Relaxed structures: Fm-3m Pt(111) on P4/mmm TaRu(101)

10 cells of Pt(111) on 5 of TaRu(101), with [21-3] along [12-1]; the film is strained by +3.7% and −0.5% in the plane and −1.9% along its normal. The learned potential PET-MAD placed the film on the substrate, for up to three pairs of terminations. DFT then relaxed up to 6 Å on each side of the interface, with the rest of the substrate held and the rest of the film rigid, and the same atoms of each slab alone.

The interface (Pt60Ru30Ta30), relaxed in r2SCAN+rVV10:
120
Lattice="-6.0837 4.5458 0 -3.0418 -9.0917 0 0 0 38.4" pbc="T T F"
Ta -6.083 -6.053 6.798
Ta -3.041 -6.053 6.798
Ta -6.083 -1.507 6.798
Ta -3.041 -1.507 6.798
Ta -6.083 3.039 6.798
Ru -7.602 -3.776 7.009
Ru -4.56 -3.776 7.009
Ru -1.518 -3.776 7.009
Ru -4.56 0.77 7.009
Ru -1.518 0.77 7.009
Ta -3.042 -8.327 9.049
Ta -6.084 -3.781 9.049
Ta -3.042 -3.781 9.049
Ta -6.084 0.764 9.049
Ta -3.042 0.764 9.049
Ru -4.565 -6.051 9.062
Ru -7.606 -1.505 9.062
Ru -4.565 -1.505 9.062
Ru -1.523 -1.505 9.062
Ru -4.564 3.041 9.062
Ta -6.084 -6.106 11.328
Ta -3.042 -6.106 11.328
Ru -7.605 -3.833 11.328
Ru -4.563 -3.833 11.328
Ru -1.521 -3.833 11.328
Ta -6.084 -1.561 11.328
Ta -3.042 -1.56 11.328
Ru -4.563 0.712 11.328
Ru -1.521 0.712 11.328
Ta -6.084 2.985 11.328
Ru -4.566 -1.683 13.458
Ru -1.517 -1.676 13.452
Ta -2.922 -8.698 13.596
Ta -5.872 -4.192 13.606
Ta -3.059 -4.167 13.601
Ta -6.315 0.417 13.606
Ta -3.09 0.457 13.603
Ru -4.543 -6.587 13.744
Ru -7.576 -2.004 13.703
Ru -4.566 2.623 13.654
Ta -3.033 -2.165 15.704
Ta -5.982 -2.11 15.796
Ru -4.566 0.23 15.848
Ta -6.159 2.457 15.812
Ta -6.104 -6.596 15.925
Ta -3 -6.62 15.907
Ru -7.588 -4.347 15.892
Ru -1.522 0.219 15.852
Ru -4.541 -4.461 15.99
Ru -1.503 -4.45 15.985
Ru -4.539 -2.135 17.903
Ru -1.523 -2.092 17.926
Ru -4.614 2.439 17.942
Ru -4.551 -6.691 17.994
Ru -7.551 -2.138 17.996
Ta -3.04 -8.926 18.203
Ta -6.078 -4.365 18.238
Ta -3.017 -4.36 18.235
Ta -6.057 0.139 18.198
Ta -3.039 0.11 18.171
Pt -7.622 -5.15 20.235
Pt -4.553 -5.137 20.204
Pt -4.565 -0.588 20.243
Pt -3.023 1.733 20.189
Pt -2.995 -7.347 20.28
Pt -3.101 -2.8 20.304
Pt -7.601 -0.502 20.265
Pt -1.492 -0.548 20.274
Pt -6.078 1.695 20.272
Pt -6.157 -2.843 20.352
Pt -4.883 -2.623 22.649
Pt -7.759 -1.759 22.649
Pt -5.608 0.172 22.624
Pt -3.872 -8.056 22.665
Pt -7.074 -4.395 22.694
Pt -2.172 -3.542 22.654
Pt -2.902 -0.762 22.659
Pt -3.512 1.98 22.733
Pt -6.213 2.939 22.682
Pt -4.384 -5.33 22.767
Pt -4.917 -6.869 24.941
Pt -2.739 -5.054 24.921
Pt -5.516 -4.117 24.937
Pt -8.273 -3.222 24.915
Pt -3.363 -2.341 24.909
Pt -6.112 -1.419 24.873
Pt -1.276 -0.505 24.927
Pt -4.012 0.388 24.929
Pt -6.708 1.313 24.913
Pt -4.613 3.161 24.932
Pt -3.288 -6.611 27.12
Pt -6.026 -5.702 27.12
Pt -8.764 -4.793 27.12
Pt -3.897 -3.883 27.12
Pt -6.634 -2.974 27.12
Pt -1.767 -2.065 27.12
Pt -4.505 -1.156 27.12
Pt -7.243 -0.247 27.12
Pt -2.376 0.663 27.12
Pt -5.113 1.572 27.12
Pt -3.802 -8.147 29.322
Pt -4.411 -5.419 29.322
Pt -7.148 -4.51 29.322
Pt -2.282 -3.601 29.322
Pt -5.019 -2.692 29.322
Pt -7.757 -1.783 29.322
Pt -2.89 -0.874 29.322
Pt -5.628 0.036 29.322
Pt -3.498 1.854 29.322
Pt -6.236 2.763 29.322
Pt -4.925 -6.953 31.564
Pt -2.796 -5.135 31.564
Pt -5.534 -4.226 31.564
Pt -8.271 -3.317 31.564
Pt -3.404 -2.408 31.564
Pt -6.142 -1.498 31.564
Pt -1.275 -0.589 31.564
Pt -4.013 0.32 31.564
Pt -6.75 1.229 31.564
Pt -4.621 3.047 31.564

The strained slab of Fm-3m Pt(111) alone (Pt60), relaxed in r2SCAN+rVV10:
60
Lattice="-6.0837 4.5458 0 -3.0418 -9.0917 0 0 0 25.6" pbc="T T F"
Pt -3.282 -6.484 7.293
Pt -6.021 -5.574 7.293
Pt -8.759 -4.665 7.293
Pt -3.892 -3.755 7.294
Pt -6.629 -2.847 7.293
Pt -1.762 -1.938 7.293
Pt -4.5 -1.028 7.293
Pt -7.237 -0.119 7.293
Pt -2.371 0.79 7.293
Pt -5.108 1.699 7.293
Pt -3.813 -8.036 9.524
Pt -4.421 -5.308 9.524
Pt -7.159 -4.399 9.525
Pt -2.292 -3.49 9.525
Pt -5.03 -2.58 9.525
Pt -7.767 -1.671 9.525
Pt -2.9 -0.762 9.525
Pt -5.638 0.147 9.525
Pt -3.508 1.965 9.525
Pt -6.246 2.874 9.525
Pt -4.952 -6.864 11.715
Pt -2.824 -5.045 11.715
Pt -5.561 -4.136 11.715
Pt -8.299 -3.227 11.715
Pt -3.432 -2.318 11.715
Pt -6.17 -1.409 11.715
Pt -1.302 -0.499 11.715
Pt -4.04 0.41 11.715
Pt -6.778 1.319 11.715
Pt -4.649 3.137 11.715
Pt -3.35 -6.597 13.901
Pt -6.088 -5.688 13.901
Pt -3.959 -3.87 13.901
Pt -6.696 -2.96 13.901
Pt -1.829 -2.051 13.901
Pt -4.567 -1.142 13.901
Pt -7.305 -0.233 13.901
Pt -2.438 0.676 13.901
Pt -5.176 1.585 13.901
Pt -5.784 4.313 13.901
Pt -3.865 -8.133 16.103
Pt -4.473 -5.405 16.103
Pt -7.21 -4.496 16.103
Pt -2.344 -3.587 16.103
Pt -5.081 -2.678 16.103
Pt -7.819 -1.769 16.103
Pt -2.952 -0.86 16.103
Pt -5.69 0.049 16.103
Pt -3.56 1.868 16.103
Pt -6.298 2.777 16.103
Pt -4.987 -6.94 18.345
Pt -2.858 -5.121 18.345
Pt -5.596 -4.212 18.345
Pt -8.334 -3.303 18.345
Pt -3.467 -2.394 18.345
Pt -6.204 -1.485 18.345
Pt -1.337 -0.575 18.345
Pt -4.075 0.334 18.345
Pt -6.813 1.243 18.345
Pt -4.683 3.061 18.345
